Relaxed crystal structures

V2TcSi (Ama2), relaxed in r2SCAN:
{"group": "Ama2", "cell": {"a": 4.654, "b": 6.666, "c": 6.641}, "sites": [["V", "4a", 0, 0, 0], ["V", "4b", 0.25, 0.1238, 0.3744], ["Tc", "4b", 0.25, 0.3728, 0.1252], ["Si", "4b", 0.25, 0.2544, 0.7486]]}

Pd2NiSi (Pnma), relaxed in r2SCAN:
{"group": "Pnma", "cell": {"a": 5.501, "b": 7.331, "c": 5.29}, "sites": [["Pd", "8d", 0.1871, 0.0481, 0.3066], ["Ni", "4c", 0.0022, 0.25, 0.9232], ["Si", "4c", 0.9083, 0.25, 0.5066]]}

V2TcSi (P42/mmc), relaxed in r2SCAN:
{"group": "P4_2/mmc", "cell": {"a": 4.644, "c": 4.803}, "sites": [["Tc", "2e", 0, 0, 0.25], ["Si", "2c", 0, 0.5, 0], ["V", "4k", 0.2498, 0.5, 0.5]]}

V2TcSi (P4122), relaxed in r2SCAN:
{"group": "P4_122", "cell": {"a": 4.706, "c": 9.306}, "sites": [["Tc", "4a", 0, 0.2486, 0], ["V", "4a", 0, 0.7475, 0], ["Si", "4b", 0.5, -0.0066, 0], ["V", "4c", 0.5025, 0.5025, 0.375]]}

V2TcSi (F-43m), relaxed in r2SCAN:
{"group": "F-43m", "cell": {"a": 5.964}, "sites": [["V", "4a", 0, 0, 0], ["Si", "4b", 0.5, 0.5, 0.5], ["Tc", "4c", 0.25, 0.25, 0.25], ["V", "4d", 0.75, 0.75, 0.75]]}
